Relaxed surfaces of LiUN2 (I41/amd)

Miller indices refer to the conventional cell with roughly a = 4.4 Å, c = 11.0 Å. A slab's termination, or an adsorbate's site, needn't be the most stable one. Unless it was free, the lattice is the bulk crystal's, which may come from another functional.

A (101) slab (6 Li, 12 N and 6 U atoms, net moment 2 μB), relaxed in r2SCAN:
24
Lattice="4.389 0 0 -2.1945 5.9718 0 0 0 26.6453" pbc="T T F"
Li 1.097 1.641 7.943
N 3.292 1.865 8.05
U -1.097 3.852 8.751
N 1.097 4.214 8.988
N 1.097 0.004 9.526
U 3.292 0.493 9.739
N 3.292 2.693 10.628
Li 1.097 3.148 10.817
Li -1.097 5.588 11.772
N 3.292 0.106 11.94
U 3.292 2.258 12.81
N 1.097 2.702 12.994
N -1.097 4.4 13.649
U 1.097 4.842 13.831
N 3.292 1.026 14.701
Li 1.097 1.514 14.87
Li -1.097 3.956 15.826
N 1.097 4.409 16.014
U 3.292 0.637 16.903
N 1.097 1.124 17.117
N 3.292 2.897 17.654
U 1.097 3.252 17.893
N 1.097 5.241 18.593
Li -1.097 5.461 18.698

A (001) slab (6 Li, 12 N and 6 U atoms), relaxed in r2SCAN:
24
Lattice="4.389 0 0 0 4.389 0 0 0 30.2341" pbc="T T F"
N 0 3.292 8.249
U 2.195 3.292 8.243
Li 0 1.097 8.495
N 2.195 1.097 8.671
N 2.195 3.292 10.438
Li 0 3.292 10.532
U 2.195 1.097 10.977
N 0 1.097 11.38
N 2.195 1.097 13.274
U 0 1.097 13.729
Li 2.195 3.292 13.772
N 0 3.292 14.223
N 0 1.097 16.012
Li 2.195 1.097 16.464
U 0 3.292 16.506
N 2.195 3.292 16.961
N 0 3.292 18.855
U 2.195 3.292 19.258
Li 0 1.097 19.703
N 2.195 1.097 19.797
N 2.195 3.292 21.564
Li 0 3.292 21.739
N 0 1.097 21.985
U 2.195 1.097 21.992

A (100) slab (10 Li, 20 N and 10 U atoms), relaxed in r2SCAN:
40
Lattice="4.389 0 0 0 11.1079 0 0 0 24.198" pbc="T T F"
Li 3.292 1.625 7.787
N 1.097 2.081 7.786
U 1.097 4.173 7.761
N 3.292 4.696 7.83
N 1.097 6.412 7.83
U 3.292 6.935 7.761
N 3.292 9.026 7.786
Li 1.097 9.481 7.787
N 3.292 0.932 9.85
N 1.097 10.175 9.849
U 1.097 1.405 9.881
N 1.097 3.779 9.902
Li 3.292 4.281 9.935
Li 1.097 6.825 9.936
N 3.292 7.329 9.902
U 3.292 9.703 9.881
Li 3.292 1.387 12.099
N 1.097 1.856 12.099
U 1.097 4.166 12.099
N 3.292 4.643 12.099
N 1.097 6.465 12.099
U 3.292 6.942 12.099
N 3.292 9.252 12.099
Li 1.097 9.72 12.099
N 3.292 0.932 14.348
U 1.097 1.405 14.317
N 1.097 3.779 14.296
Li 3.292 4.281 14.263
Li 1.097 6.825 14.263
N 3.292 7.329 14.296
U 3.292 9.703 14.317
N 1.097 10.175 14.349
Li 3.292 1.625 16.411
N 1.097 2.081 16.412
U 1.097 4.173 16.437
N 3.292 4.696 16.368
N 1.097 6.412 16.368
U 3.292 6.935 16.437
N 3.292 9.026 16.412
Li 1.097 9.481 16.411

A (105) slab (12 Li, 24 N and 12 U atoms), relaxed in r2SCAN:
48
Lattice="4.389 0 0 -2.1945 12.2981 0 0 0 26.8172" pbc="T T F"
Li 1.097 0.805 8.229
U 3.292 5.713 8.334
N 3.292 0.924 8.402
N 1.097 5.964 8.684
N -1.097 11.115 8.813
U 1.097 11.111 8.791
N 3.292 3.962 9.477
Li 1.097 4.072 9.712
Li -1.097 9.221 9.798
N -1.097 6.946 10.147
N 1.097 9.322 10.142
U 3.292 1.955 10.221
N 1.097 2.106 10.626
U 1.097 7.126 10.631
N 1.097 12.082 10.811
Li -1.097 12.114 10.877
Li 3.292 4.927 11.368
N 1.097 5.256 12.018
U 1.097 10.294 12.182
N 3.292 2.807 12.273
N -1.097 10.449 12.596
U 1.097 3.126 12.739
N 1.097 8.075 12.689
Li -1.097 8.353 13.214
Li 3.292 1.127 13.597
N 1.097 1.405 14.122
U 1.097 6.354 14.072
N 1.097 11.329 14.215
N -1.097 6.673 14.538
U -1.097 11.484 14.629
N 1.097 4.224 14.793
Li 3.292 4.553 15.443
Li 1.097 9.665 15.934
N -1.097 9.696 16
U 1.097 2.354 16.18
N 1.097 7.374 16.185
U -1.097 7.525 16.59
N 1.097 0.158 16.669
N 3.292 2.534 16.664
Li 3.292 0.259 17.013
Li 1.097 5.408 17.099
N 3.292 5.518 17.335
U -1.097 10.667 18.019
N 1.097 10.663 17.998
N 1.097 3.516 18.127
N -1.097 8.556 18.409
U 3.292 3.767 18.477
Li 1.097 8.675 18.582

A (102) slab (12 Li, 24 N and 12 U atoms), relaxed in r2SCAN:
48
Lattice="4.389 0 0 0 14.1577 0 0 0 25.7507" pbc="T T F"
U 1.097 11.757 7.876
Li 1.097 1.353 7.963
N 3.292 12.116 8.111
N 3.292 1.641 8.207
N 1.097 13.627 9.035
U 3.292 3.317 9.437
U 3.292 13.991 9.42
N 1.097 10.546 9.602
Li 3.292 7.071 9.725
Li 3.292 10.748 9.749
N 1.097 3.61 9.792
N 1.097 7.284 9.933
N 3.292 5.102 10.791
N 3.292 1.65 10.935
Li 1.097 12.231 10.942
U 1.097 9.021 11.109
U 1.097 5.49 11.161
Li 1.097 2.088 11.274
N 3.292 9.336 11.443
N 3.292 12.851 11.421
N 1.097 7.326 12.63
N 1.097 10.676 12.591
U 3.292 0.54 12.843
Li 3.292 3.942 12.786
U 3.292 11.166 12.903
Li 3.292 7.763 12.959
N 1.097 4.381 13.115
N 1.097 1.03 13.155
N 3.292 2.369 14.303
N 3.292 13.012 14.325
Li 1.097 9.618 14.471
U 1.097 2.685 14.637
U 1.097 6.216 14.585
N 3.292 10.056 14.81
Li 1.097 13.633 14.804
N 3.292 6.604 14.955
N 1.097 4.422 15.812
Li 3.292 0.959 15.997
Li 3.292 4.635 16.02
N 1.097 8.096 15.953
N 1.097 1.16 16.144
U 3.292 8.39 16.308
U 3.292 11.873 16.325
N 1.097 12.238 16.71
N 3.292 10.065 17.539
N 3.292 13.748 17.635
Li 1.097 10.353 17.783
U 1.097 14.107 17.87

A (103) slab (8 Li, 16 N and 8 U atoms), relaxed in r2SCAN:
32
Lattice="4.389 0 0 -2.1945 8.6133 0 0 0 26.0328" pbc="T T F"
U 3.292 2.718 7.88
N 1.097 3.024 8.17
Li -1.097 6.378 8.645
N 1.097 6.623 9.002
N 3.292 1.237 9.375
N -1.097 4.351 9.354
Li 1.097 1.421 9.581
U 1.097 4.615 9.819
U 1.097 8.046 10.518
N -1.097 8.299 10.936
Li 3.292 2.591 11.008
N 1.097 3.073 11.555
N 1.097 6.065 11.641
Li -1.097 6.424 12.077
N 3.292 0.717 12.331
U 1.097 1.126 12.72
U 1.097 4.58 13.307
N -1.097 4.988 13.696
Li 1.097 7.894 13.949
N -1.097 8.254 14.386
N 1.097 2.632 14.472
Li 3.292 3.113 15.019
N 1.097 6.019 15.091
U -1.097 6.272 15.509
U 1.097 1.09 16.207
Li 1.097 4.283 16.445
N 3.292 1.354 16.673
N -1.097 4.468 16.652
N -1.097 7.696 17.024
Li 1.097 7.941 17.381
N 1.097 2.681 17.856
U 3.292 2.987 18.146
